Relaxed structures: R3m Ga3PO7(11-20) on P42/mnm MgSb2O6(001)

2 cells of Ga3PO7(11-20) on 3 of MgSb2O6(001), with [1-102] along [110]; the film is strained by +3.6% and +2.1% in the plane and −2.4% along its normal. The learned potential PET-MAD placed the film on the substrate, for up to three pairs of terminations. DFT then relaxed up to 6 Å on each side of the interface, with the rest of the substrate held and the rest of the film rigid, and the same atoms of each slab alone.

The interface (30 Ga, 12 Mg, 142 O, 10 P and 24 Sb atoms), relaxed in r2SCAN+rVV10:
218
Lattice="4.6503 4.6503 0 -9.3006 4.6503 0 0 0 50.4" pbc="T T F"
O -5.927 3.37 6.596
O -1.277 3.37 6.596
O -8.02 5.928 6.599
O -3.37 5.928 6.599
O 1.28 5.928 6.599
O -5.927 8.02 6.596
Sb 0 0 7.035
Sb -4.65 4.65 7.035
Sb 0 4.65 7.035
Mg -2.326 2.324 8.21
Mg 2.325 2.324 8.21
Mg -2.326 6.974 8.21
O -0.915 0.913 8.511
O -3.736 3.735 8.511
O 0.914 3.735 8.511
O -5.565 5.564 8.511
O -0.915 5.564 8.511
O -3.736 8.385 8.511
O 1.405 1.403 10.008
O -6.056 3.246 10.007
O -1.405 3.246 10.007
O 3.245 3.246 10.007
Sb -4.649 4.649 10.047
Sb 0.001 4.649 10.047
O -3.246 6.054 10.008
O 1.405 6.054 10.008
Sb -4.649 9.299 10.047
O -0.921 0.924 11.512
Sb -2.325 2.325 11.506
Sb 2.326 2.325 11.506
O -3.727 3.727 11.513
O 0.923 3.727 11.513
O -5.572 5.574 11.512
O -0.921 5.574 11.512
Sb -2.325 6.975 11.506
O -3.727 8.378 11.513
Mg 0 0 13.075
O 1.437 1.437 13.075
O -6.087 3.213 13.075
O -1.437 3.213 13.075
O 3.213 3.213 13.075
Mg -4.65 4.65 13.075
Mg 0 4.65 13.075
O -3.213 6.087 13.075
O 1.437 6.087 13.075
Sb -2.325 2.325 14.626
Sb 2.325 2.325 14.626
Sb -2.325 6.975 14.626
O -0.921 0.921 14.661
O -3.729 3.729 14.661
O 0.921 3.729 14.661
O -5.571 5.571 14.661
O -0.921 5.571 14.661
O -3.729 8.38 14.661
O 1.404 1.404 16.117
O -6.055 3.246 16.117
O -1.404 3.246 16.117
O 3.246 3.246 16.117
O -3.246 6.055 16.117
O 1.404 6.055 16.117
Sb 0 0 16.152
Sb -4.65 4.65 16.152
Sb 0 4.65 16.152
O -0.888 0.888 17.702
Mg -2.325 2.325 17.702
Mg 2.325 2.325 17.702
O -3.762 3.762 17.702
O 0.888 3.762 17.702
O -5.539 5.539 17.702
O -0.888 5.539 17.702
Mg -2.325 6.975 17.702
O -3.762 8.412 17.702
O 3.222 3.264 19.25
O -6.111 3.298 19.296
O -1.414 3.288 19.306
Sb -4.649 4.64 19.268
Sb 4.644 4.648 19.255
Sb 0.016 4.67 19.254
O -7.879 6.014 19.255
O -3.198 5.995 19.269
O 1.416 6.077 19.313
O -0.958 0.894 20.727
O 0.911 3.722 20.722
O -5.491 5.633 20.746
O -0.855 5.676 20.748
Sb -6.96 6.962 20.718
Sb -2.358 6.967 20.742
Sb -2.295 2.361 20.812
O -3.764 3.702 20.786
O -3.866 8.248 20.759
O -7.955 5.839 22.012
O -6.171 3.372 22.275
O -1.407 3.372 22.295
Mg 0.066 4.795 22.336
O 2.888 3.199 22.405
Mg 4.4 4.541 22.408
O -3.088 6.031 22.352
O 1.696 6.027 22.442
Mg -4.593 4.644 22.505
Sb 1.631 2.114 23.671
O -5.888 5.642 23.775
Sb -2.226 7.112 23.792
O -0.324 1.397 23.869
Sb -2.116 2.471 23.946
O 0.792 3.848 23.938
O -3.708 3.546 24.026
O -0.842 5.815 24.006
O -3.99 7.816 24.171
Ga -5.15 6.649 25.132
Ga -0.101 4.687 25.323
O -6.355 3.403 25.468
O -1.66 3.657 25.526
O 2.384 5.666 25.543
O -7.029 6.873 25.498
Ga -3.013 4.477 26.609
O -4.154 6.054 26.593
O 0.028 1.363 26.69
P 3.341 5.296 26.735
O 3.645 3.763 26.774
O -1.254 5.944 26.772
P -1.144 7.503 26.793
O -4.321 3.191 26.942
O 0.626 4.174 26.94
Ga 1.397 2.525 27.1
O -6.656 3.356 27.938
O 2.633 5.619 28.056
O -2.122 3.956 28.227
O -6.705 6.303 28.218
Ga -4.91 7.079 28.164
Ga -0.432 4.763 28.362
Ga -2.691 2.374 29.062
Ga -7.295 4.724 29.079
O 0.19 6.305 29.195
O -4.392 8.64 29.153
O 0.396 3.329 29.316
O -4.243 5.73 29.331
O 1.111 1.354 30.594
O -1.808 1.682 30.598
P 1.123 2.939 30.598
O 2.594 3.366 30.594
O -3.54 3.679 30.594
O -6.458 4.007 30.598
Ga 3.895 4.759 30.594
P -3.527 5.264 30.598
O -2.057 5.691 30.594
Ga -0.755 7.084 30.594
O 0.369 3.362 31.848
O -4.281 5.687 31.848
O 0.229 6.325 32.047
O -4.421 8.65 32.047
Ga -2.658 2.421 32.124
Ga -7.308 4.746 32.124
Ga -0.33 4.746 32.917
Ga -4.981 7.071 32.917
O -2.094 4 32.992
O -6.744 6.325 32.992
O -1.964 1.042 33.205
O -6.615 3.368 33.205
P -1.202 0.614 34.447
O 0.268 1.041 34.442
Ga 1.57 2.434 34.443
P -5.852 2.939 34.447
O -4.382 3.366 34.442
O 3.436 3.679 34.443
O 0.517 4.007 34.446
Ga -3.08 4.759 34.443
O -1.215 6.004 34.443
O -4.133 6.332 34.446
O -1.956 1.037 35.697
O -6.606 3.362 35.697
O -2.096 4 35.895
O -6.746 6.325 35.895
Ga -0.332 4.746 35.973
Ga -4.983 7.071 35.973
Ga -2.655 2.421 36.765
Ga -7.306 4.746 36.765
O 0.231 6.325 36.841
O -4.419 8.65 36.841
O 0.361 3.368 37.054
O -4.29 5.693 37.054
O 1.111 1.354 38.292
O -1.808 1.682 38.295
P 1.123 2.939 38.296
O 2.594 3.366 38.291
O -3.54 3.679 38.292
O -6.458 4.007 38.295
Ga 3.895 4.759 38.292
P -3.527 5.264 38.296
O -2.057 5.691 38.291
Ga -0.755 7.084 38.292
O 0.423 3.342 39.589
O -4.228 5.668 39.589
O 0.234 6.262 39.641
O -4.417 8.588 39.641
Ga -2.676 2.349 39.858
Ga -7.326 4.674 39.858
Ga -0.351 4.752 40.535
Ga -5.002 7.077 40.535
O -2.054 3.908 40.763
O -6.704 6.233 40.763
O 2.498 5.536 40.908
O -2.152 7.862 40.908
O 0.2 1.014 41.707
O -4.45 3.339 41.707
Ga 1.413 2.285 42.123
O 3.533 3.628 42.057
Ga -3.237 4.61 42.123
P 3.417 5.248 42.121
O -1.118 5.953 42.057
P -1.234 7.573 42.121
O 0.47 3.91 42.188
O -4.18 6.236 42.188
Ga -0.802 4.493 43.28
Ga -5.452 6.818 43.28
O -1.691 1.071 43.436
O -6.342 3.396 43.436
O -2.446 4.296 43.777
O -7.097 6.621 43.777

The strained slab of R3m Ga3PO7(11-20) alone (30 Ga, 70 O and 10 P atoms), relaxed in r2SCAN+rVV10:
110
Lattice="4.6503 4.6503 0 -9.3006 4.6503 0 0 0 32" pbc="T T F"
O -1.751 4.42 6.685
O -7.202 6.371 6.681
O 1.855 5.26 7.006
Ga -0.013 4.822 7.091
O -5.884 3.753 7.22
Ga -5.811 5.606 7.401
O -0.428 1.127 7.742
P 2.93 5.075 8.148
Ga 1.121 2.09 8.164
Ga -2.777 4.709 8.198
O -4.21 6.071 8.195
O -0.843 6.111 8.303
O 3.243 3.582 8.421
P -5.464 2.996 8.492
O 0.379 3.714 8.485
O -4.003 3.349 8.762
O -6.819 6.008 9.443
O 2.395 5.667 9.467
O -6.451 3.24 9.625
Ga -5.039 7.098 9.696
O -1.98 4.111 9.826
Ga -0.238 4.718 9.976
Ga -2.672 2.474 10.571
Ga -7.305 4.625 10.62
O -4.436 8.653 10.632
O 0.256 6.28 10.809
O 0.386 3.273 10.897
O -4.284 5.766 10.908
O 1.115 1.346 12.146
O -1.804 1.673 12.149
O 2.598 3.358 12.145
O -3.536 3.671 12.146
O -6.454 3.998 12.149
Ga 3.9 4.751 12.146
O -2.052 5.683 12.145
Ga -0.751 7.076 12.146
P 1.127 2.931 12.15
P -3.523 5.256 12.15
O 0.373 3.354 13.399
O -4.277 5.679 13.399
O 0.233 6.316 13.598
O -4.417 8.642 13.598
Ga -2.654 2.413 13.676
Ga -7.304 4.738 13.676
O -2.09 3.992 14.544
Ga -0.326 4.737 14.469
O -6.74 6.317 14.544
Ga -4.976 7.062 14.469
O -1.96 1.034 14.757
O -6.611 3.359 14.757
P -1.198 0.606 15.999
O 0.273 1.032 15.994
Ga 1.574 2.426 15.995
P -5.848 2.931 15.999
O -4.378 3.358 15.994
O 3.44 3.671 15.995
O 0.521 3.998 15.998
Ga -3.076 4.751 15.995
O -1.21 5.996 15.995
O -4.129 6.324 15.998
O -1.952 1.029 17.248
O -6.602 3.354 17.248
O -2.092 3.991 17.447
O -6.742 6.316 17.447
Ga -0.328 4.738 17.525
Ga -4.979 7.063 17.525
Ga -2.651 2.412 18.317
Ga -7.302 4.737 18.317
O 0.235 6.317 18.393
O -4.415 8.642 18.393
O 0.365 3.359 18.606
O -4.286 5.684 18.606
O 1.115 1.346 19.843
O -1.804 1.673 19.847
P 1.127 2.931 19.848
O 2.598 3.358 19.843
O -3.536 3.671 19.843
O -6.454 3.998 19.847
Ga 3.9 4.751 19.843
P -3.523 5.256 19.848
O -2.052 5.683 19.843
Ga -0.751 7.076 19.843
O 0.427 3.334 21.141
O -4.224 5.659 21.141
O 0.238 6.254 21.193
O -4.412 8.579 21.193
Ga -2.672 2.34 21.41
Ga -7.322 4.665 21.41
Ga -0.347 4.744 22.086
Ga -4.997 7.069 22.086
O -2.05 3.9 22.315
O -6.7 6.225 22.315
O 2.502 5.528 22.459
O -2.148 7.853 22.459
O 0.204 1.006 23.259
O -4.446 3.331 23.259
O 3.537 3.62 23.609
O -1.114 5.945 23.609
Ga 1.417 2.276 23.675
O 0.474 3.902 23.74
Ga -3.233 4.601 23.675
P 3.421 5.24 23.673
O -4.176 6.227 23.74
P -1.229 7.565 23.673
Ga -0.798 4.484 24.832
Ga -5.448 6.81 24.832
O -1.687 1.062 24.988
O -6.338 3.388 24.988
O -2.442 4.288 25.329
O -7.093 6.613 25.329

The interface (30 Ga, 12 Mg, 142 O, 10 P and 24 Sb atoms), relaxed in r2SCAN+rVV10:
218
Lattice="4.6503 4.6503 0 -9.3006 4.6503 0 0 0 51.2" pbc="T T F"
O -5.927 3.37 6.863
O -1.277 3.37 6.863
O -8.02 5.928 6.867
O -3.37 5.928 6.867
O 1.28 5.928 6.867
O -5.927 8.02 6.863
Sb 0 0 7.303
Sb -4.65 4.65 7.303
Sb 0 4.65 7.303
Mg -2.326 2.324 8.477
Mg 2.325 2.324 8.477
Mg -2.326 6.974 8.477
O -0.915 0.913 8.779
O -3.736 3.735 8.778
O 0.914 3.735 8.778
O -5.565 5.564 8.779
O -0.915 5.564 8.779
O -3.736 8.385 8.778
O 1.405 1.403 10.276
O -6.056 3.246 10.274
O -1.405 3.246 10.274
O 3.245 3.246 10.274
Sb -4.649 4.649 10.315
Sb 0.001 4.649 10.315
O -3.246 6.054 10.276
O 1.405 6.054 10.276
Sb -4.649 9.299 10.315
O -0.921 0.924 11.78
Sb -2.325 2.325 11.774
Sb 2.326 2.325 11.774
O -3.727 3.727 11.781
O 0.923 3.727 11.781
O -5.572 5.574 11.78
O -0.921 5.574 11.78
Sb -2.325 6.975 11.774
O -3.727 8.378 11.781
Mg 0 0 13.343
O 1.437 1.437 13.343
O -6.087 3.213 13.343
O -1.437 3.213 13.343
O 3.213 3.213 13.343
Mg -4.65 4.65 13.343
Mg 0 4.65 13.343
O -3.213 6.087 13.343
O 1.437 6.087 13.343
O -0.921 0.921 14.928
Sb -2.325 2.325 14.893
Sb 2.325 2.325 14.893
O -3.729 3.729 14.928
O 0.921 3.729 14.928
O -5.571 5.571 14.928
O -0.921 5.571 14.928
Sb -2.325 6.975 14.893
O -3.729 8.38 14.928
Sb 0 0 16.419
O 1.404 1.404 16.384
O -6.055 3.246 16.384
O -1.404 3.246 16.384
O 3.246 3.246 16.384
Sb -4.65 4.65 16.419
Sb 0 4.65 16.419
O -3.246 6.055 16.384
O 1.404 6.055 16.384
O -0.888 0.888 17.97
Mg -2.325 2.325 17.97
Mg 2.325 2.325 17.97
O -3.762 3.762 17.97
O 0.888 3.762 17.97
O -5.539 5.539 17.97
O -0.888 5.539 17.97
Mg -2.325 6.975 17.97
O -3.762 8.412 17.97
O -6.077 3.276 19.534
O -1.395 3.27 19.534
Sb -4.646 4.661 19.53
Sb 0.015 4.664 19.516
O -3.24 6.049 19.541
O 1.433 6.05 19.537
Sb -4.658 9.29 19.539
O 1.375 1.411 19.565
O -6.029 7.856 19.57
O -0.966 0.904 21.023
Sb -2.317 2.362 21.004
O -3.801 3.666 21.004
O 0.979 3.764 20.998
O -5.634 5.505 21.041
O -0.842 5.627 20.992
Sb -2.304 6.989 21.016
O -3.744 8.362 21.047
Sb -6.985 6.952 21.052
O -3.269 5.889 22.327
O -1.325 3.378 22.419
O 3.07 3.214 22.649
Mg 0.207 4.696 22.633
O -7.939 5.984 22.555
O -3.182 1.653 22.68
Mg -4.809 4.579 22.746
Mg 4.525 4.607 22.718
O -1.434 7.595 22.73
Sb -2.067 2.577 24.048
Sb -2.385 6.253 24.001
Sb -7.11 6.755 24.139
O -0.85 1.167 24.201
O -3.681 7.781 24.186
O 0.904 3.573 24.335
O -3.072 4.339 24.33
O -5.607 5.657 24.251
O -0.629 5.501 24.361
O -3.04 2.116 25.679
Ga 0.765 4.993 25.656
O -7.804 5.642 25.751
Ga -3.451 8.5 25.792
O -2.359 6.827 26.088
O 2.452 4.228 26.18
O -0.153 6.064 27.14
Ga -3.544 3.238 27.175
O -4.762 4.53 27.237
O -1.989 4.504 27.162
P -1.697 5.993 27.285
O -4.594 8.702 27.251
O 0.197 2.9 27.396
P 3.178 3.766 27.422
O -6.253 6.881 27.513
Ga 1.246 1.457 27.589
O -2.223 6.624 28.539
O -2.594 2.471 28.663
O 2.675 4.412 28.682
O -7.204 4.856 28.721
Ga -5.338 5.477 28.689
Ga -0.869 3.266 28.814
Ga 1.537 5.587 29.635
Ga -3.108 7.934 29.63
O -0.234 4.84 29.672
O -4.802 7.093 29.705
O -0.039 1.886 29.873
O -4.711 4.19 29.905
P 0.69 1.443 31.143
O -3.973 2.183 31.139
P -3.96 3.768 31.143
O -2.49 4.195 31.138
O -8.623 4.508 31.139
O 2.41 4.836 31.142
Ga -1.188 5.588 31.138
O -7.14 6.52 31.138
O -2.241 7.161 31.142
Ga -5.838 7.913 31.138
O -0.064 1.866 32.392
O -4.714 4.191 32.392
O -0.204 4.829 32.591
O -4.854 7.154 32.591
Ga 1.56 5.575 32.669
Ga -3.091 7.9 32.669
O -2.527 2.504 33.537
Ga -0.763 3.25 33.461
O -7.177 4.829 33.537
Ga -5.413 5.575 33.461
O 2.253 4.197 33.75
O -2.397 6.522 33.75
O 0.084 2.511 34.991
Ga -3.513 3.263 34.987
P 3.015 3.768 34.992
O -1.647 4.508 34.987
O -4.566 4.836 34.991
Ga -8.163 5.588 34.987
P -1.635 6.093 34.992
O -0.164 6.52 34.987
O -6.298 6.833 34.987
O -4.815 8.845 34.987
O 2.262 4.191 36.241
O -2.389 6.516 36.241
O -2.529 2.503 36.44
O -7.179 4.829 36.44
Ga -0.765 3.25 36.517
Ga -5.416 5.575 36.517
Ga 1.562 5.575 37.31
Ga -3.088 7.9 37.31
O -0.202 4.829 37.386
O -4.852 7.154 37.386
O -0.072 1.871 37.599
O -4.723 4.197 37.599
P 0.69 1.443 38.84
O -3.973 2.183 38.836
P -3.96 3.768 38.84
O -2.49 4.195 38.836
O -8.623 4.508 38.836
O 2.41 4.836 38.84
Ga -1.188 5.588 38.836
O -7.14 6.52 38.836
O -2.241 7.161 38.84
Ga -5.838 7.913 38.836
O -0.055 1.869 40.087
O -4.706 4.194 40.087
O -0.185 4.815 40.287
Ga 1.545 5.631 40.335
O -4.836 7.14 40.287
Ga -3.105 7.956 40.335
Ga -0.766 3.215 41.226
Ga -5.416 5.54 41.226
O -2.572 2.509 41.308
O -7.222 4.834 41.308
O 2.558 4.468 41.484
O -2.092 6.793 41.484
O -1.75 4.552 42.576
O -6.4 6.877 42.576
Ga 1.245 1.275 42.704
O 0.066 2.586 42.697
Ga -3.405 3.6 42.704
P 3.124 3.723 42.665
O -4.584 4.911 42.697
P -1.526 6.049 42.665
O 0.009 6.204 42.767
O -4.642 8.529 42.767
Ga 1.528 5.811 43.835
Ga -3.123 8.136 43.835
O 2.456 4.294 43.966
O -2.194 6.619 43.966
O -2.935 2.799 44.318
O -7.586 5.124 44.318

The strained slab of R3m Ga3PO7(11-20) alone (30 Ga, 70 O and 10 P atoms), relaxed in r2SCAN+rVV10:
110
Lattice="4.6503 4.6503 0 -9.3006 4.6503 0 0 0 32" pbc="T T F"
O -7.555 5.37 6.648
O -3.207 1.957 6.969
O 2.301 3.808 7.015
O -2.385 7.116 7.284
Ga 1.279 2.136 7.534
O -2.257 4.635 7.716
Ga 0.864 5.08 7.696
Ga -6.804 4.208 7.79
Ga -3.529 3.31 8.122
O 0.055 3.319 8.208
O -4.96 4.521 8.232
P -2.006 6.019 8.286
P 3.143 3.776 8.37
O -4.755 8.846 8.375
O -0.49 6.124 8.594
O -6.477 6.941 8.789
O 2.18 4.688 9.238
O -2.777 6.204 9.607
O -7.08 4.519 9.668
O -2.552 2.658 9.757
Ga -5.418 5.528 9.831
Ga -0.79 3.269 9.906
Ga -3.147 7.786 10.633
Ga 1.56 5.717 10.711
O -0.171 4.81 10.791
O -4.9 7.125 10.775
O -0.027 1.884 10.89
O -4.682 4.205 10.928
P 0.694 1.451 12.175
O -3.969 2.191 12.171
P -3.956 3.776 12.175
O -2.485 4.203 12.17
O -8.619 4.516 12.171
O 2.414 4.843 12.174
Ga -1.184 5.596 12.171
O -7.136 6.528 12.17
O -2.237 7.169 12.174
Ga -5.834 7.921 12.171
O -0.059 1.874 13.425
O -4.71 4.199 13.425
O -0.2 4.836 13.623
O -4.85 7.162 13.623
Ga 1.564 5.583 13.701
Ga -3.086 7.908 13.701
Ga -0.759 3.257 14.493
Ga -5.409 5.582 14.493
O -2.523 2.512 14.569
O -7.173 4.837 14.569
O 2.257 4.204 14.782
O -2.393 6.529 14.782
O 0.088 2.518 16.023
Ga -3.509 3.271 16.019
P 3.02 3.776 16.024
O -1.643 4.516 16.02
O -4.562 4.843 16.023
Ga -8.159 5.596 16.019
P -1.631 6.101 16.024
O -0.16 6.528 16.019
O -6.294 6.841 16.02
O -4.811 8.853 16.019
O 2.266 4.199 17.273
O -2.385 6.524 17.273
O -2.525 2.511 17.472
Ga -0.761 3.258 17.55
O -7.175 4.836 17.472
Ga -5.412 5.583 17.55
Ga 1.566 5.582 18.342
Ga -3.084 7.908 18.342
O -0.198 4.837 18.418
O -4.848 7.162 18.418
O -0.068 1.879 18.631
O -4.718 4.204 18.631
P 0.694 1.451 19.873
O -3.969 2.191 19.869
P -3.956 3.776 19.873
O -2.485 4.203 19.868
O -8.619 4.516 19.869
O 2.414 4.843 19.872
Ga -1.184 5.596 19.868
O -7.136 6.528 19.868
O -2.237 7.169 19.872
Ga -5.834 7.921 19.868
O -0.051 1.876 21.119
O -4.702 4.202 21.119
O -0.181 4.823 21.32
O -4.831 7.148 21.32
Ga 1.549 5.638 21.368
Ga -3.101 7.963 21.368
O -2.568 2.517 22.34
Ga -0.762 3.223 22.258
O -7.218 4.842 22.34
Ga -5.412 5.548 22.258
O 2.562 4.475 22.517
O -2.088 6.801 22.517
O -1.746 4.559 23.608
O -6.396 6.884 23.608
Ga 1.249 1.283 23.736
O 0.07 2.594 23.729
Ga -3.401 3.608 23.736
P 3.128 3.731 23.697
O -4.58 4.919 23.729
P -1.522 6.056 23.697
O 0.013 6.212 23.8
O -4.638 8.537 23.8
Ga 1.532 5.819 24.867
Ga -3.119 8.144 24.867
O 2.461 4.302 24.998
O -2.19 6.627 24.998
O -2.931 2.807 25.35
O -7.582 5.132 25.35
